Relaxed structures from a DFT study of the reaction O-Hf(C5H5)(NMe2)(OH)* + H2O → O-Hf(C5H5)(OH)2* + HNMe2 (co-reactant's ligand exchange; following O-H* + HfCp(NMe2)3 → O-Hf(C5H5)(NMe2)2* + HNMe2 and then O-Hf(C5H5)(NMe2)2* + H2O → O-Hf(C5H5)(NMe2)(OH)* + HNMe2; the grafted Hf is bonded to one O of the surface) on α-cristobalite SiO2(101) with 4.9 single silanols per nm²

They can include metastable forms and reference structures, such as a clean host or a free molecule. Learned potentials proposed many of the starting structures, and made any amorphous part.

A slab (C7H29HfNO66Si32), relaxed in r2SCAN+rVV10 with the first 40 atoms held:
136
Lattice="12.8567 0 0 -2.0524 12.6918 0 0 0 25" pbc="T T F"
H 7.08 2.814 6
H 3.353 5.987 6
H -0.375 9.16 6
H 8.755 12.333 6
H 1.73 0.184 6.474
H 10.859 3.357 6.474
H 7.132 6.53 6.474
H 3.405 9.703 6.474
O 5.86 1.102 7.332
O 2.133 4.275 7.332
O 11.262 7.448 7.332
O 7.535 10.621 7.332
Si 6.589 2.542 7.355
Si 2.862 5.715 7.355
Si -0.866 8.888 7.355
Si 8.264 12.061 7.355
Si 2.254 0.294 7.843
O 9.266 0.518 7.774
Si 11.383 3.467 7.843
O 5.539 3.691 7.774
Si 7.656 6.64 7.843
O 1.812 6.864 7.774
Si 3.929 9.813 7.843
O 10.942 10.037 7.774
O 0 2.816 7.898
O 9.129 5.989 7.898
O 5.402 9.162 7.898
O 1.675 12.335 7.898
Si 5.232 0.017 8.345
O 2.383 1.84 8.29
Si 1.505 3.19 8.345
O 11.512 5.013 8.29
Si 10.634 6.363 8.345
O 7.785 8.186 8.29
Si 6.907 9.536 8.345
O 4.058 11.358 8.29
O 7.806 2.577 8.414
O 4.078 5.75 8.414
O 0.351 8.923 8.414
O 9.48 12.096 8.414
Si 1.645 8.064 8.85
Si 10.772 11.239 8.838
Si 9.11 1.722 8.851
O 10.409 2.679 8.861
Si 5.376 4.892 8.862
O 6.681 5.846 8.864
O 2.955 9.012 8.867
O -0.773 12.184 8.868
O 5.294 0.648 9.834
O 1.552 3.832 9.822
O 10.695 7.009 9.818
O 6.915 10.105 9.86
O 1.393 7.489 10.338
O 10.478 10.663 10.314
O 8.963 1.155 10.355
O 5.189 4.34 10.371
O 0.181 2.089 11.216
O 9.254 5.304 11.187
O 1.885 11.574 11.165
Si 4.673 0.319 11.288
Si 0.93 3.523 11.27
Si 10.043 6.713 11.254
Si 6.345 9.88 11.354
O 5.569 8.467 11.455
O -0.118 4.691 11.649
O 9.018 7.903 11.62
O 3.613 1.476 11.679
O 5.355 11.1 11.714
O -0.283 10.141 11.769
Si -1.744 10.814 11.787
Si 9.475 1.368 11.878
Si 5.682 4.491 11.911
Si 1.934 7.639 11.853
O 3.403 6.996 11.952
O 10.944 0.744 12.12
O 7.18 3.91 12.087
Si 1.204 10.571 12.242
O -1.596 12.357 12.23
O 9.586 2.933 12.269
Si 8.719 4.292 12.342
O 2.046 9.186 12.31
O 5.815 0.319 12.436
Si 12.506 1.059 12.355
O 2.106 3.531 12.377
O 5.746 6.029 12.396
O 11.201 6.709 12.383
O 7.568 9.92 12.425
Si 4.881 7.399 12.47
O 8.425 0.614 12.833
Si 3.399 2.641 12.782
O 4.691 3.611 12.844
Si -0.347 5.839 12.764
O 0.925 6.834 12.84
Si 8.879 9.039 12.759
O 10.162 10.016 12.827
Si 5.146 12.258 12.831
O 1.168 11.308 13.662
O -0.095 1.722 13.824
O 8.913 5.028 13.789
O 4.745 7.976 13.969
H 0.831 1.736 14.112
O 2.987 2.012 14.225
H 9.802 4.973 14.165
O -0.695 5.157 14.202
H 8.694 7.367 14.237
O 8.716 8.333 14.221
H -0.738 8.91 14.236
O 5.109 11.662 14.33
H -0.349 4.271 14.359
H 5.479 8.437 14.472
H 3.388 1.201 14.578
H 4.365 11.084 14.636
H 3.623 9.209 15.056
H 6.269 10.261 15.094
C -0.386 9.12 15.235
H 7.314 9.108 15.166
O 6.406 9.353 15.411
O 3.277 10.063 15.361
H 1.22 7.611 15.527
Hf 1.47 10.781 15.537
H -1.662 10.842 15.838
C 0.638 8.431 15.922
C -0.874 10.144 16.085
H 3.723 12.629 16.226
H 5.041 1.537 16.363
N 1.611 12.619 16.423
C 4.977 0.499 16.715
H 1.63 0.294 16.848
H 2.651 1.734 16.833
C 2.619 0.673 17.109
C 0.787 9.028 17.197
C -0.152 10.082 17.303
H 5.178 0.504 17.794
H 1.506 8.74 17.951
H 2.733 0.613 18.201
H -0.285 10.73 18.155

A slab (C7H27HfNO65Si32), relaxed in r2SCAN+rVV10 with the first 40 atoms held:
133
Lattice="12.8567 0 0 -2.0524 12.6918 0 0 0 25" pbc="T T F"
H 7.08 2.814 6
H 3.353 5.987 6
H -0.375 9.16 6
H 8.755 12.333 6
H 1.73 0.184 6.474
H 10.859 3.357 6.474
H 7.132 6.53 6.474
H 3.405 9.703 6.474
O 5.86 1.102 7.332
O 2.133 4.275 7.332
O 11.262 7.448 7.332
O 7.535 10.621 7.332
Si 6.589 2.542 7.355
Si 2.862 5.715 7.355
Si -0.866 8.888 7.355
Si 8.264 12.061 7.355
Si 2.254 0.294 7.843
O 9.266 0.518 7.774
Si 11.383 3.467 7.843
O 5.539 3.691 7.774
Si 7.656 6.64 7.843
O 1.812 6.864 7.774
Si 3.929 9.813 7.843
O 10.942 10.037 7.774
O 0 2.816 7.898
O 9.129 5.989 7.898
O 5.402 9.162 7.898
O 1.675 12.335 7.898
Si 5.232 0.017 8.345
O 2.383 1.84 8.29
Si 1.505 3.19 8.345
O 11.512 5.013 8.29
Si 10.634 6.363 8.345
O 7.785 8.186 8.29
Si 6.907 9.536 8.345
O 4.058 11.358 8.29
O 7.806 2.577 8.414
O 4.078 5.75 8.414
O 0.351 8.923 8.414
O 9.48 12.096 8.414
Si 9.11 1.721 8.848
Si 10.771 11.237 8.846
O 10.408 2.68 8.861
Si 5.377 4.891 8.855
O 6.679 5.848 8.864
Si 1.649 8.065 8.852
O 2.954 9.017 8.866
O -0.774 12.184 8.867
O 5.279 0.643 9.835
O 1.546 3.824 9.827
O 10.68 7.012 9.82
O 6.899 10.152 9.839
O 8.959 1.148 10.346
O 1.451 7.483 10.348
O 10.483 10.666 10.328
O 5.19 4.317 10.355
O 0.155 2.099 11.232
O 9.208 5.34 11.195
O 1.804 11.628 11.2
Si 4.636 0.354 11.287
Si 0.906 3.533 11.273
Si 10.009 6.744 11.254
Si 6.293 9.941 11.318
O 5.511 8.518 11.364
O 3.6 1.547 11.642
O -0.139 4.715 11.625
O 8.995 7.943 11.609
O 5.298 11.15 11.689
Si 11.064 10.814 11.827
Si 9.45 1.383 11.872
Si 5.683 4.499 11.888
Si 1.928 7.671 11.883
O -0.325 10.154 11.86
O 10.913 0.752 12.135
O 7.167 3.905 12.104
O 3.402 7.06 12.114
O 9.585 2.954 12.228
Si 8.708 4.302 12.341
O 5.777 6.061 12.293
O 2.024 9.225 12.306
Si 1.169 10.606 12.288
O -1.64 12.363 12.262
O 5.77 0.362 12.437
Si 12.472 1.071 12.372
O 2.069 3.556 12.397
O 11.169 6.725 12.386
Si 4.937 7.433 12.421
O 7.501 9.961 12.393
Si -0.374 5.854 12.749
O 8.375 0.664 12.819
Si 3.385 2.686 12.771
O 4.659 3.682 12.839
O 0.894 6.857 12.833
Si 8.785 9.06 12.764
Si 5.103 12.296 12.833
O 10.09 10.018 12.85
O 1.195 11.303 13.729
O -0.131 1.749 13.836
O 8.916 5.005 13.801
O 5.045 8.027 13.943
H 0.79 1.739 14.137
O 3.021 2.016 14.21
H 9.811 4.947 14.162
O -0.709 5.153 14.182
O 8.442 8.335 14.179
H -0.636 8.816 14.2
H -0.378 4.258 14.317
H 8.728 7.421 14.285
H 5.94 8.214 14.258
O 5.079 11.719 14.326
H 3.457 1.2 14.492
H 4.433 11.048 14.631
H 3.799 9.139 15.053
C -0.3 9.006 15.209
O 3.362 9.945 15.361
H 1.293 7.485 15.502
Hf 1.561 10.663 15.566
H -1.583 10.72 15.821
C 0.711 8.303 15.9
C -0.798 10.018 16.068
H 3.844 12.427 16.45
N 1.728 12.445 16.537
H 5.177 1.342 16.563
H 1.73 0.155 16.83
C 5.082 0.302 16.903
H 2.775 1.578 16.874
C 2.709 0.518 17.151
C 0.846 8.883 17.185
C -0.093 9.936 17.293
H 1.552 8.581 17.945
H 5.224 0.297 17.993
H 2.75 0.462 18.249
H -0.235 10.573 18.153

A slab (C7H27HfNO65Si32), relaxed in r2SCAN+rVV10 with the first 40 atoms held:
133
Lattice="12.8567 0 0 -2.0524 12.6918 0 0 0 25" pbc="T T F"
H 7.08 2.814 6
H 3.353 5.987 6
H -0.375 9.16 6
H 8.755 12.333 6
H 1.73 0.184 6.474
H 10.859 3.357 6.474
H 7.132 6.53 6.474
H 3.405 9.703 6.474
O 5.86 1.102 7.332
O 2.133 4.275 7.332
O 11.262 7.448 7.332
O 7.535 10.621 7.332
Si 6.589 2.542 7.355
Si 2.862 5.715 7.355
Si -0.866 8.888 7.355
Si 8.264 12.061 7.355
Si 2.254 0.294 7.843
O 9.266 0.518 7.774
Si 11.383 3.467 7.843
O 5.539 3.691 7.774
Si 7.656 6.64 7.843
O 1.812 6.864 7.774
Si 3.929 9.813 7.843
O 10.942 10.037 7.774
O 0 2.816 7.898
O 9.129 5.989 7.898
O 5.402 9.162 7.898
O 1.675 12.335 7.898
Si 5.232 0.017 8.345
O 2.383 1.84 8.29
Si 1.505 3.19 8.345
O 11.512 5.013 8.29
Si 10.634 6.363 8.345
O 7.785 8.186 8.29
Si 6.907 9.536 8.345
O 4.058 11.358 8.29
O 7.806 2.577 8.414
O 4.078 5.75 8.414
O 0.351 8.923 8.414
O 9.48 12.096 8.414
Si 9.11 1.722 8.849
Si 10.771 11.237 8.847
O 10.408 2.681 8.861
Si 5.377 4.891 8.855
O 6.679 5.848 8.864
Si 1.649 8.065 8.852
O 2.954 9.017 8.866
O -0.774 12.184 8.867
O 5.278 0.643 9.835
O 1.546 3.826 9.825
O 10.681 7.012 9.819
O 6.9 10.15 9.839
O 8.96 1.148 10.347
O 1.45 7.483 10.349
O 10.485 10.666 10.328
O 5.188 4.318 10.356
O 0.155 2.1 11.228
O 9.207 5.34 11.194
O 1.806 11.626 11.202
Si 4.637 0.352 11.288
Si 0.905 3.534 11.27
Si 10.008 6.744 11.253
Si 6.293 9.939 11.318
O 5.511 8.516 11.365
O 3.6 1.544 11.643
O -0.141 4.715 11.624
O 8.995 7.945 11.607
O 5.298 11.15 11.685
Si 11.064 10.816 11.828
Si 9.449 1.385 11.873
Si 5.68 4.498 11.89
Si 1.926 7.671 11.883
O -0.325 10.157 11.865
O 10.913 0.756 12.137
O 7.165 3.905 12.103
O 3.4 7.059 12.114
O 9.584 2.956 12.229
Si 8.706 4.304 12.34
O 5.773 6.059 12.298
O 2.023 9.223 12.309
Si 1.171 10.606 12.291
O -1.641 12.364 12.263
O 5.771 0.361 12.438
Si 12.473 1.075 12.371
O 2.07 3.559 12.392
O 11.167 6.725 12.385
Si 4.935 7.432 12.422
O 7.5 9.96 12.394
Si -0.376 5.854 12.749
O 8.375 0.664 12.818
Si 3.381 2.685 12.77
O 4.658 3.678 12.841
O 0.891 6.857 12.833
Si 8.785 9.06 12.763
Si 5.105 12.294 12.831
O 10.089 10.019 12.85
O 1.203 11.304 13.731
O -0.127 1.757 13.832
O 8.913 5.01 13.799
O 5.042 8.028 13.944
H 0.793 1.747 14.133
O 3.01 2.014 14.208
H 9.807 4.95 14.163
O -0.711 5.15 14.18
O 8.445 8.332 14.178
H -0.67 8.858 14.214
H -0.388 4.251 14.308
H 8.723 7.414 14.278
H 5.936 8.216 14.259
O 5.084 11.713 14.321
H 3.433 1.189 14.484
H 4.438 11.043 14.63
H 3.797 9.142 15.055
C -0.315 9.03 15.22
O 3.364 9.951 15.363
H 1.272 7.492 15.461
Hf 1.562 10.665 15.572
C 0.702 8.308 15.882
H -1.576 10.741 15.882
C -0.792 10.03 16.104
H 3.82 12.485 16.345
H 5.117 1.385 16.455
N 1.709 12.451 16.538
C 5.066 0.351 16.823
H 1.723 0.112 16.94
H 2.727 1.564 16.888
C 2.706 0.51 17.194
C 0.862 8.864 17.174
C -0.067 9.923 17.316
H 5.261 0.377 17.904
H 1.579 8.546 17.916
H -0.189 10.546 18.189
H 2.812 0.485 18.289

A slab (C5H22HfO66Si32), relaxed in r2SCAN+rVV10 with the first 40 atoms held:
126
Lattice="12.8567 0 0 -2.0524 12.6918 0 0 0 25" pbc="T T F"
H 7.08 2.814 6
H 3.353 5.987 6
H -0.375 9.16 6
H 8.755 12.333 6
H 1.73 0.184 6.474
H 10.859 3.357 6.474
H 7.132 6.53 6.474
H 3.405 9.703 6.474
O 5.86 1.102 7.332
O 2.133 4.275 7.332
O 11.262 7.448 7.332
O 7.535 10.621 7.332
Si 6.589 2.542 7.355
Si 2.862 5.715 7.355
Si -0.866 8.888 7.355
Si 8.264 12.061 7.355
Si 2.254 0.294 7.843
O 9.266 0.518 7.774
Si 11.383 3.467 7.843
O 5.539 3.691 7.774
Si 7.656 6.64 7.843
O 1.812 6.864 7.774
Si 3.929 9.813 7.843
O 10.942 10.037 7.774
O 0 2.816 7.898
O 9.129 5.989 7.898
O 5.402 9.162 7.898
O 1.675 12.335 7.898
Si 5.232 0.017 8.345
O 2.383 1.84 8.29
Si 1.505 3.19 8.345
O 11.512 5.013 8.29
Si 10.634 6.363 8.345
O 7.785 8.186 8.29
Si 6.907 9.536 8.345
O 4.058 11.358 8.29
O 7.806 2.577 8.414
O 4.078 5.75 8.414
O 0.351 8.923 8.414
O 9.48 12.096 8.414
Si 9.111 1.722 8.847
Si 10.77 11.236 8.846
O 10.408 2.682 8.861
Si 5.378 4.892 8.855
O 6.679 5.849 8.863
Si 1.648 8.063 8.851
O 2.953 9.017 8.866
O -0.774 12.182 8.868
O 5.263 0.639 9.838
O 1.548 3.824 9.827
O 10.69 7.019 9.814
O 6.898 10.155 9.84
O 8.973 1.147 10.347
O 1.449 7.466 10.339
O 10.472 10.657 10.322
O 5.197 4.321 10.357
O 0.189 2.084 11.24
O 9.23 5.329 11.174
Si 10.023 6.736 11.247
O 1.809 11.635 11.242
Si 4.637 0.365 11.302
Si 0.925 3.527 11.281
Si 6.31 9.926 11.325
O 5.522 8.509 11.357
O -0.128 4.699 11.643
O 9 7.926 11.605
O 3.615 1.558 11.681
O 5.315 11.127 11.732
O -0.318 10.119 11.808
Si 11.074 10.789 11.814
Si 9.483 1.385 11.866
Si 5.705 4.501 11.885
Si 1.94 7.652 11.869
O 10.942 0.749 12.13
O 7.189 3.901 12.087
O 3.416 7.036 12.082
O 9.612 2.955 12.225
Si 8.73 4.3 12.327
O 5.805 6.063 12.294
O 2.051 9.209 12.272
Si 1.164 10.565 12.274
O -1.618 12.335 12.251
O 5.8 0.374 12.426
Si 12.506 1.05 12.374
O 2.089 3.562 12.401
O 11.18 6.716 12.378
Si 4.943 7.422 12.409
O 7.519 9.941 12.398
O 8.407 0.667 12.817
Si 3.405 2.707 12.81
O 4.69 3.693 12.847
Si -0.361 5.853 12.753
O 0.91 6.851 12.831
Si 8.804 9.038 12.765
O 10.108 9.998 12.847
Si 5.13 12.312 12.828
O 1.127 11.201 13.741
O -0.09 1.707 13.844
O 8.935 5.015 13.782
O 5.022 8.027 13.929
H 0.833 1.711 14.138
H 9.829 4.955 14.146
O -0.714 5.176 14.193
H 8.712 7.373 14.248
O 8.476 8.306 14.18
O 3.049 2.083 14.259
H 5.911 8.177 14.276
H -0.327 4.312 14.376
O 5.067 11.804 14.355
H 4.523 11.037 14.626
H 3.677 1.508 14.748
H 3.708 9.132 15.036
O 3.335 9.971 15.337
H 5.556 0.381 15.387
H -1.299 10.602 15.415
Hf 1.817 11.153 15.556
O 4.64 0.28 15.682
C -0.562 10.647 16.204
H 0.183 8.549 16.303
C 0.222 9.565 16.669
H 1.472 0.107 16.783
C -0.181 11.805 16.922
C 1.085 10.054 17.683
C 0.835 11.438 17.839
H 1.817 9.474 18.224
H 1.347 12.106 18.516

A slab (C5H22HfO66Si32), relaxed in r2SCAN+rVV10 with the first 40 atoms held:
126
Lattice="12.8567 0 0 -2.0524 12.6918 0 0 0 25" pbc="T T F"
H 7.08 2.814 6
H 3.353 5.987 6
H -0.375 9.16 6
H 8.755 12.333 6
H 1.73 0.184 6.474
H 10.859 3.357 6.474
H 7.132 6.53 6.474
H 3.405 9.703 6.474
O 5.86 1.102 7.332
O 2.133 4.275 7.332
O 11.262 7.448 7.332
O 7.535 10.621 7.332
Si 6.589 2.542 7.355
Si 2.862 5.715 7.355
Si -0.866 8.888 7.355
Si 8.264 12.061 7.355
Si 2.254 0.294 7.843
O 9.266 0.518 7.774
Si 11.383 3.467 7.843
O 5.539 3.691 7.774
Si 7.656 6.64 7.843
O 1.812 6.864 7.774
Si 3.929 9.813 7.843
O 10.942 10.037 7.774
O 0 2.816 7.898
O 9.129 5.989 7.898
O 5.402 9.162 7.898
O 1.675 12.335 7.898
Si 5.232 0.017 8.345
O 2.383 1.84 8.29
Si 1.505 3.19 8.345
O 11.512 5.013 8.29
Si 10.634 6.363 8.345
O 7.785 8.186 8.29
Si 6.907 9.536 8.345
O 4.058 11.358 8.29
O 7.806 2.577 8.414
O 4.078 5.75 8.414
O 0.351 8.923 8.414
O 9.48 12.096 8.414
Si 9.111 1.722 8.847
Si 10.77 11.236 8.846
O 10.408 2.682 8.861
Si 5.378 4.892 8.855
O 6.679 5.849 8.863
Si 1.648 8.063 8.85
O 2.953 9.018 8.866
O -0.774 12.182 8.868
O 5.263 0.639 9.838
O 1.547 3.822 9.828
O 10.69 7.019 9.814
O 6.899 10.155 9.84
O 8.973 1.147 10.347
O 1.449 7.466 10.339
O 10.472 10.657 10.322
O 5.198 4.322 10.357
O 0.188 2.085 11.245
O 9.23 5.329 11.173
Si 10.022 6.737 11.246
O 1.806 11.638 11.242
Si 4.635 0.366 11.302
Si 0.924 3.527 11.283
Si 6.309 9.926 11.324
O 5.519 8.51 11.355
O -0.128 4.701 11.644
O 8.997 7.926 11.602
O 3.616 1.56 11.681
O 5.315 11.129 11.73
O -0.318 10.118 11.81
Si 11.073 10.787 11.814
Si 9.482 1.385 11.866
Si 5.705 4.503 11.885
Si 1.94 7.653 11.868
O 10.941 0.747 12.131
O 7.19 3.903 12.088
O 3.415 7.036 12.082
O 9.612 2.955 12.225
Si 8.731 4.3 12.326
O 5.806 6.065 12.293
O 2.052 9.211 12.27
Si 1.164 10.566 12.274
O -1.619 12.333 12.252
O 5.798 0.373 12.427
Si 12.505 1.048 12.376
O 2.088 3.563 12.403
O 11.179 6.718 12.377
Si 4.942 7.423 12.408
O 7.516 9.94 12.399
O 8.405 0.669 12.816
Si 3.406 2.709 12.81
O 4.69 3.696 12.847
Si -0.363 5.856 12.752
O 0.908 6.854 12.831
Si 8.802 9.036 12.765
O 10.105 9.996 12.846
Si 5.129 12.313 12.826
O 1.129 11.201 13.741
O -0.094 1.699 13.849
O 8.937 5.016 13.781
O 5.02 8.03 13.928
H 0.828 1.705 14.145
H 9.832 4.957 14.143
O -0.718 5.181 14.194
H 8.707 7.366 14.242
O 8.473 8.3 14.177
O 3.053 2.085 14.259
H 5.909 8.183 14.274
H -0.32 4.326 14.387
O 5.068 11.804 14.353
H 4.524 11.038 14.627
H 3.689 1.516 14.746
H 3.703 9.139 15.039
O 3.333 9.978 15.346
H 5.573 0.38 15.365
H -1.343 11.332 15.545
Hf 1.821 11.171 15.555
O 4.659 0.291 15.671
H -0.327 8.88 15.907
C -0.591 11.062 16.272
C -0.051 9.767 16.46
C 0.057 11.941 17.169
H 1.942 0.313 17.251
C 0.928 9.844 17.481
H 1.53 9.026 17.846
C 0.999 11.19 17.915
H 1.665 11.582 18.67

A slab (C5H22HfO66Si32), relaxed in r2SCAN+rVV10 with the first 40 atoms held:
126
Lattice="12.8567 0 0 -2.0524 12.6918 0 0 0 25" pbc="T T F"
H 7.08 2.814 6
H 3.353 5.987 6
H -0.375 9.16 6
H 8.755 12.333 6
H 1.73 0.184 6.474
H 10.859 3.357 6.474
H 7.132 6.53 6.474
H 3.405 9.703 6.474
O 5.86 1.102 7.332
O 2.133 4.275 7.332
O 11.262 7.448 7.332
O 7.535 10.621 7.332
Si 6.589 2.542 7.355
Si 2.862 5.715 7.355
Si -0.866 8.888 7.355
Si 8.264 12.061 7.355
Si 2.254 0.294 7.843
O 9.266 0.518 7.774
Si 11.383 3.467 7.843
O 5.539 3.691 7.774
Si 7.656 6.64 7.843
O 1.812 6.864 7.774
Si 3.929 9.813 7.843
O 10.942 10.037 7.774
O 0 2.816 7.898
O 9.129 5.989 7.898
O 5.402 9.162 7.898
O 1.675 12.335 7.898
Si 5.232 0.017 8.345
O 2.383 1.84 8.29
Si 1.505 3.19 8.345
O 11.512 5.013 8.29
Si 10.634 6.363 8.345
O 7.785 8.186 8.29
Si 6.907 9.536 8.345
O 4.058 11.358 8.29
O 7.806 2.577 8.414
O 4.078 5.75 8.414
O 0.351 8.923 8.414
O 9.48 12.096 8.414
Si 10.772 11.237 8.845
Si 9.11 1.721 8.85
O 10.409 2.68 8.862
Si 5.378 4.893 8.854
O 6.68 5.849 8.863
Si 1.648 8.063 8.851
O 2.952 9.018 8.866
O -0.774 12.184 8.868
O 5.265 0.651 9.828
O 1.548 3.814 9.834
O 10.684 7.017 9.816
O 6.902 10.157 9.839
O 1.445 7.466 10.339
O 10.489 10.659 10.325
O 8.959 1.151 10.352
O 5.199 4.33 10.358
O 0.159 2.1 11.248
O 9.229 5.33 11.186
Si 10.017 6.742 11.25
O 1.805 11.659 11.248
Si 4.628 0.39 11.286
Si 0.911 3.534 11.285
Si 6.302 9.94 11.321
O 5.508 8.527 11.355
O 3.601 1.588 11.638
O -0.129 4.718 11.639
O 8.993 7.934 11.603
O 5.318 11.155 11.708
Si 11.075 10.803 11.822
Si 9.457 1.379 11.878
Si 5.698 4.526 11.888
Si 1.938 7.66 11.868
O -0.312 10.146 11.853
O 10.92 0.748 12.138
O 7.177 3.92 12.105
O 3.41 7.037 12.08
O 9.586 2.949 12.241
Si 8.721 4.305 12.339
O 5.798 6.086 12.296
O 2.058 9.221 12.252
Si 1.183 10.581 12.287
O -1.63 12.352 12.256
O 5.792 0.433 12.404
Si 12.481 1.059 12.377
O 2.062 3.553 12.425
O 11.174 6.73 12.38
Si 4.931 7.445 12.415
O 7.508 9.948 12.4
O 8.391 0.65 12.835
Si 3.403 2.716 12.784
O 4.671 3.718 12.841
Si -0.365 5.87 12.752
O 0.903 6.87 12.833
Si 8.797 9.047 12.763
O 10.098 10.012 12.846
Si 5.086 12.317 12.815
O 8.934 5.019 13.795
O 1.192 11.211 13.759
O -0.119 1.712 13.852
O 4.994 8.056 13.928
H 0.804 1.705 14.142
H 9.835 4.976 14.144
O 3.1 2.036 14.231
O -0.719 5.183 14.189
H 8.686 7.377 14.239
O 8.487 8.319 14.182
H 5.864 8.314 14.255
O 4.898 11.656 14.272
H -0.337 4.316 14.362
H 3.732 1.393 14.593
H 4.316 12.131 14.89
H 3.658 9.128 15.074
H -1.415 10.672 15.268
O 2.983 9.579 15.598
Hf 1.722 11.004 15.617
O 4.792 0.033 15.753
C -0.737 10.745 16.107
H -0.112 8.625 16.424
H 1.362 0.238 16.52
H 4.945 0.616 16.498
C -0.051 9.664 16.716
C -0.356 11.933 16.767
C 0.744 10.186 17.766
C 0.564 11.589 17.79
H 1.402 9.615 18.404
H 1.037 12.277 18.475

A slab (C5H22HfO66Si32), relaxed in r2SCAN+rVV10 with the first 40 atoms held:
126
Lattice="12.8567 0 0 -2.0524 12.6918 0 0 0 25" pbc="T T F"
H 7.08 2.814 6
H 3.353 5.987 6
H -0.375 9.16 6
H 8.755 12.333 6
H 1.73 0.184 6.474
H 10.859 3.357 6.474
H 7.132 6.53 6.474
H 3.405 9.703 6.474
O 5.86 1.102 7.332
O 2.133 4.275 7.332
O 11.262 7.448 7.332
O 7.535 10.621 7.332
Si 6.589 2.542 7.355
Si 2.862 5.715 7.355
Si -0.866 8.888 7.355
Si 8.264 12.061 7.355
Si 2.254 0.294 7.843
O 9.266 0.518 7.774
Si 11.383 3.467 7.843
O 5.539 3.691 7.774
Si 7.656 6.64 7.843
O 1.812 6.864 7.774
Si 3.929 9.813 7.843
O 10.942 10.037 7.774
O 0 2.816 7.898
O 9.129 5.989 7.898
O 5.402 9.162 7.898
O 1.675 12.335 7.898
Si 5.232 0.017 8.345
O 2.383 1.84 8.29
Si 1.505 3.19 8.345
O 11.512 5.013 8.29
Si 10.634 6.363 8.345
O 7.785 8.186 8.29
Si 6.907 9.536 8.345
O 4.058 11.358 8.29
O 7.806 2.577 8.414
O 4.078 5.75 8.414
O 0.351 8.923 8.414
O 9.48 12.096 8.414
Si 9.111 1.722 8.847
Si 1.649 8.064 8.85
Si 10.77 11.236 8.845
O 10.408 2.682 8.861
Si 5.378 4.892 8.855
O 6.679 5.849 8.864
O 2.953 9.018 8.866
O -0.774 12.182 8.868
O 5.265 0.641 9.837
O 1.546 3.823 9.828
O 10.69 7.018 9.815
O 6.897 10.156 9.84
O 8.974 1.145 10.346
O 1.452 7.466 10.338
O 10.471 10.654 10.32
O 5.196 4.321 10.356
O 0.186 2.09 11.246
O 9.23 5.331 11.18
Si 10.024 6.738 11.249
O 1.808 11.64 11.239
Si 4.638 0.367 11.301
Si 0.925 3.53 11.283
Si 6.312 9.93 11.325
O 5.527 8.511 11.36
O -0.124 4.706 11.646
O 9.001 7.928 11.606
O 3.617 1.561 11.679
O 5.316 11.13 11.732
O -0.315 10.117 11.802
Si 11.077 10.788 11.81
Si 9.485 1.384 11.865
Si 5.706 4.5 11.884
Si 1.944 7.656 11.867
O 10.943 0.746 12.132
O 7.19 3.898 12.084
O 3.42 7.039 12.082
O 9.615 2.954 12.222
O -1.614 12.335 12.241
Si 8.73 4.297 12.327
O 5.808 6.063 12.292
O 2.057 9.214 12.265
Si 1.166 10.567 12.269
O 5.8 0.375 12.426
Si 12.507 1.048 12.374
O 2.09 3.564 12.402
O 11.181 6.72 12.38
Si 4.948 7.422 12.409
O 7.523 9.948 12.395
O 8.407 0.669 12.816
Si 3.406 2.708 12.808
O 4.691 3.694 12.848
Si -0.358 5.861 12.755
O 0.913 6.859 12.83
Si 8.806 9.043 12.764
O 10.113 9.998 12.847
Si 5.13 12.314 12.829
O 1.126 11.202 13.737
O -0.087 1.693 13.849
O 8.932 5.006 13.786
O 5.028 8.023 13.931
H 0.838 1.704 14.136
H 9.822 4.937 14.155
O -0.708 5.19 14.199
O 8.471 8.315 14.18
O 3.049 2.082 14.257
H 8.726 7.388 14.261
H 5.918 8.172 14.276
H -0.292 4.346 14.402
O 5.069 11.805 14.355
H 4.526 11.035 14.621
H 3.671 1.501 14.743
H 3.726 9.123 15.013
O 3.343 9.958 15.315
H 5.551 0.372 15.416
H -1.189 10.15 15.371
Hf 1.82 11.129 15.55
O 4.632 0.258 15.694
C -0.498 10.371 16.172
H 0.51 8.416 16.52
H -0.832 12.547 16.519
C 0.398 9.46 16.776
C -0.307 11.638 16.776
C 1.144 10.162 17.756
C 0.704 11.507 17.76
H 1.923 9.746 18.378
H 1.093 12.302 18.377
